Relaxed surfaces of PdBeSe2 (P-4m2)

Miller indices refer to the conventional cell with roughly a = 3.7 Å, c = 11.6 Å. A slab's termination, or an adsorbate's site, needn't be the most stable one. Unless it was free, the lattice is the bulk crystal's, which may come from another functional.

A (101) slab (6 Be, 6 Pd and 12 Se atoms), relaxed in r2SCAN with the first 8 atoms held:
24
Lattice="3.676 0 0 0 12.1133 0 0 0 24.1944" pbc="T T F"
Be 0 2.598 10.643
Se 1.838 3.826 11.033
Se 0 9.882 11.033
Pd 1.838 11.404 11.518
Se 0 0.86 12.018
Pd 0 7.803 12.3
Be 1.838 4.495 13.176
Se 0 5.676 13.552
Se 1.838 5.004 7.45
Se 0 10.942 7.581
Be 0 3.894 7.667
Pd 1.838 0.329 8.171
Se 0 1.925 8.544
Pd 0 8.962 8.861
Be 1.838 5.605 9.611
Se 0 6.771 10.024
Be 0 1.384 14.201
Se 1.838 2.686 14.521
Se 0 8.771 14.532
Pd 1.838 10.294 14.953
Se 0 11.828 15.608
Pd 0 6.649 15.74
Be 1.838 3.885 16.328
Se 0 4.648 17.165

A (110) slab (8 Be, 8 Pd and 16 Se atoms), relaxed in r2SCAN:
32
Lattice="5.1986 0 0 0 11.5421 0 0 0 24.6773" pbc="T T F"
Se 2.428 3.3 8.236
Se 2.262 0.095 8.384
Se 0.067 5.942 8.374
Se 2.778 8.538 8.457
Be 4.174 4.231 8.859
Pd 4.19 10.44 8.898
Be 1.37 4.675 9.642
Pd 3.572 1.644 9.688
Be 3.991 7.186 9.744
Pd 1.374 9.954 9.943
Se 5.162 3.337 10.864
Se 2.642 5.873 11.031
Se 5.004 0.013 11.072
Se 0.066 8.297 11.211
Pd 1.236 1.625 12.207
Be 3.929 4.545 12.246
Be 1.33 6.998 12.431
Pd 3.836 9.917 12.47
Se 2.665 3.245 13.467
Se 0.043 5.669 13.646
Se 2.404 11.529 13.605
Se 2.562 8.205 13.813
Pd 3.973 1.588 14.734
Be 1.392 4.356 14.933
Be 3.969 6.867 15.035
Pd 0.973 9.898 14.99
Pd 1.59 1.102 15.779
Be 1.575 7.311 15.818
Se 0.178 3.004 16.221
Se 2.667 5.6 16.304
Se 4.862 11.447 16.293
Se 5.028 8.242 16.441

A (101) slab (6 Be, 6 Pd and 12 Se atoms), relaxed in r2SCAN with the first 12 atoms held:
24
Lattice="3.676 0 0 0 12.1133 0 0 0 24.7879" pbc="T T F"
Be 0 3.714 10.252
Se 1.838 4.941 10.643
Se 0 10.998 10.643
Pd 1.838 0.406 11.127
Se 0 1.975 11.627
Pd 0 8.919 11.909
Be 1.838 5.611 12.785
Se 0 6.791 13.161
Be 0 2.598 13.754
Se 1.838 3.826 14.145
Se 0 9.882 14.145
Pd 1.838 11.404 14.63
Se 0 0.136 7.348
Pd 1.838 1.602 7.96
Se 0 3.256 8.141
Pd 0 10.178 8.44
Se 0 7.917 9.521
Be 1.838 6.881 9.817
Se 0 0.842 15.161
Pd 0 7.742 15.352
Be 1.838 4.569 16.323
Se 0 5.766 16.676
Be 0 2.029 16.983
Se 1.838 2.815 17.76

A (114) slab (12 Be, 12 Pd and 24 Se atoms), relaxed in r2SCAN:
48
Lattice="5.1986 0 0 0 15.5346 0 0 0 24.4161" pbc="T T F"
Se 0.068 6.22 7.077
Se 5.163 2.522 7.294
Se 2.565 10.297 7.448
Se 5.177 14.398 7.527
Pd 1.566 8.129 7.618
Be 0.922 4.395 7.796
Pd 1.147 12.254 7.771
Be 0.971 0.725 7.921
Be 3.941 2.612 9.147
Se 2.675 4.432 9.057
Pd 3.928 6.574 9.154
Se 2.628 0.8 9.321
Se 0.017 8.596 9.337
Be 3.95 14.522 9.324
Pd 3.977 10.695 9.385
Se 2.635 12.721 9.566
Se 0.029 2.687 10.991
Pd 1.373 4.767 11.141
Be 1.323 0.889 11.153
Se 2.652 6.846 11.239
Se 0.014 14.586 11.222
Pd 1.308 8.881 11.373
Be 1.326 12.781 11.375
Se 0.039 10.999 11.497
Se 2.639 0.933 12.919
Pd 3.907 3.051 13.043
Be 3.925 14.686 13.041
Se 0.053 5.086 13.177
Se 2.613 12.881 13.194
Pd 3.972 7.165 13.275
Be 3.923 11.043 13.263
Se 2.628 9.245 13.425
Se 0.036 14.746 14.851
Pd 1.377 1.237 15.031
Se 2.617 3.336 15.079
Se 0.029 11.132 15.095
Be 1.351 12.945 15.092
Pd 1.329 5.358 15.262
Be 1.342 9.32 15.269
Se 0.075 7.5 15.359
Be 3.57 11.207 16.495
Be 3.521 7.537 16.62
Pd 3.746 15.213 16.645
Pd 4.165 3.804 16.798
Se 2.578 13.069 16.889
Se 5.164 1.635 16.968
Se 2.563 9.41 17.122
Se 2.667 5.713 17.34

A (100) slab (12 Be, 12 Pd and 24 Se atoms), relaxed in r2SCAN with the first 22 atoms held:
48
Lattice="3.676 0 0 0 23.0842 0 0 0 25.308" pbc="T T F"
Be 0 4.483 10.816
Se 1.838 5.771 10.816
Pd 0 9.945 10.816
Be 0 16.025 10.816
Se 1.838 17.313 10.816
Pd 0 21.487 10.816
Se 0 0 12.654
Pd 1.838 1.597 12.654
Se 0 3.244 12.654
Be 1.838 7.059 12.654
Se 0 8.298 12.654
Se 0 11.542 12.654
Pd 1.838 13.139 12.654
Se 0 14.786 12.654
Be 1.838 18.601 12.654
Se 0 19.84 12.654
Be 0 4.483 14.492
Se 1.838 5.771 14.492
Pd 0 9.945 14.492
Be 0 16.025 14.492
Se 1.838 17.313 14.492
Pd 0 21.487 14.492
Se 1.838 5.783 7.045
Pd 0 10.072 7.338
Be 0 4.784 7.598
Se 0 19.911 8.837
Be 1.838 7.023 8.904
Se 0 14.862 8.928
Se 0 3.191 9.041
Se 0 8.295 8.97
Pd 1.838 13.207 9.027
Se 0 23.072 8.998
Se 0 11.652 9.096
Pd 1.838 1.555 9.227
Be 1.838 19.034 9.503
Be 1.838 7.492 15.805
Pd 1.838 13.097 16.081
Se 0 0.11 16.212
Pd 1.838 1.664 16.281
Se 0 11.53 16.31
Se 0 14.733 16.267
Se 0 19.837 16.338
Se 0 3.32 16.38
Be 1.838 18.565 16.404
Se 0 8.369 16.471
Be 0 16.326 17.71
Pd 0 21.615 17.97
Se 1.838 17.325 18.263

A (201) slab (12 Be, 12 Pd and 24 Se atoms), relaxed in r2SCAN with the first 18 atoms held:
48
Lattice="3.676 0 0 0 23.3751 0 0 0 24.9197" pbc="T T F"
Pd 0 9.533 10.519
Se 0 22.797 10.77
Pd 1.838 0.999 11.021
Se 0 2.625 11.28
Be 0 15.537 11.475
Se 1.838 16.809 11.678
Be 1.838 6.393 11.88
Se 0 7.617 12.075
Pd 0 20.931 12.334
Se 0 10.82 12.585
Pd 1.838 12.397 12.836
Se 0 14.024 13.096
Be 0 3.56 13.29
Se 1.838 4.832 13.493
Be 1.838 17.792 13.695
Se 0 19.015 13.89
Pd 0 8.954 14.149
Se 0 22.219 14.401
Se 0 0.066 7.353
Se 0 3.296 7.602
Pd 1.838 1.625 7.804
Se 1.838 17.428 7.978
Se 0 8.271 8.329
Be 0 16.358 8.356
Be 1.838 7.294 8.849
Pd 0 21.566 8.765
Se 0 11.384 8.977
Pd 1.838 12.897 9.46
Se 0 14.548 9.525
Be 0 4.132 9.592
Se 1.838 5.395 9.898
Be 1.838 18.346 10.023
Se 0 19.566 10.248
Pd 1.838 0.422 14.631
Se 0 2.031 14.916
Be 0 14.898 15.157
Se 1.838 16.223 15.298
Be 1.838 5.785 15.576
Se 0 7.035 15.713
Pd 0 20.3 15.923
Se 0 10.372 16.119
Pd 1.838 11.892 16.444
Be 0 3.404 16.579
Se 0 13.505 16.847
Be 1.838 17.678 16.903
Se 1.838 4.297 17.263
Pd 0 8.534 17.608
Se 0 18.543 17.636

A (100) slab (18 Be, 18 Pd and 36 Se atoms), relaxed in r2SCAN with the first 24 atoms held:
72
Lattice="11.028 0 0 0 11.5421 0 0 0 23.47" pbc="T T F"
Se 0 0 10.816
Se 3.676 0 10.816
Se 7.352 0 10.816
Pd 1.838 1.597 10.816
Pd 5.514 1.597 10.816
Pd 9.19 1.597 10.816
Se 0 3.244 10.816
Se 3.676 3.244 10.816
Se 7.352 3.244 10.816
Be 1.838 7.059 10.816
Be 5.514 7.059 10.816
Be 9.19 7.059 10.816
Se 0 8.298 10.816
Se 3.676 8.298 10.816
Se 7.352 8.298 10.816
Be 0 4.483 12.654
Be 3.676 4.483 12.654
Be 7.352 4.483 12.654
Se 1.838 5.771 12.654
Se 5.514 5.771 12.654
Se 9.19 5.771 12.654
Pd 0 9.945 12.654
Pd 3.676 9.945 12.654
Pd 7.352 9.945 12.654
Se 0 8.292 6.978
Se 3.673 8.408 6.986
Se 7.355 8.409 6.986
Se 3.575 3.17 7.141
Se 7.452 3.17 7.141
Se 0.001 3.538 7.076
Se 11.027 11.444 7.086
Se 3.534 0.158 7.224
Se 7.495 0.159 7.225
Pd 5.514 1.607 7.544
Pd 1.531 1.705 7.555
Pd 9.497 1.708 7.556
Be 1.861 7.48 7.667
Be 5.514 7.506 7.655
Be 9.166 7.48 7.667
Be 3.666 4.43 8.934
Be 7.362 4.43 8.934
Pd 0 9.919 8.907
Pd 3.61 10.006 8.932
Pd 7.42 10.006 8.933
Be 0 4.541 8.993
Se 5.514 5.741 8.954
Se 1.863 5.778 9.016
Se 9.166 5.778 9.015
Se 0 0.11 14.374
Pd 5.514 1.727 14.403
Se 3.745 0.023 14.478
Se 7.283 0.023 14.478
Se 0 3.279 14.526
Se 3.674 3.312 14.537
Se 7.354 3.312 14.537
Se 0 8.256 14.522
Pd 1.859 1.662 14.556
Pd 9.168 1.663 14.556
Be 1.848 6.977 14.593
Be 5.514 6.97 14.556
Be 9.181 6.977 14.593
Se 3.69 8.296 14.554
Se 7.339 8.296 14.555
Pd 1.675 10.086 15.134
Pd 9.354 10.085 15.135
Pd 5.514 9.968 15.17
Be 0 4.866 15.976
Be 3.693 4.885 15.987
Be 7.335 4.885 15.988
Se 1.839 5.849 16.511
Se 9.19 5.849 16.511
Se 5.514 5.883 16.52
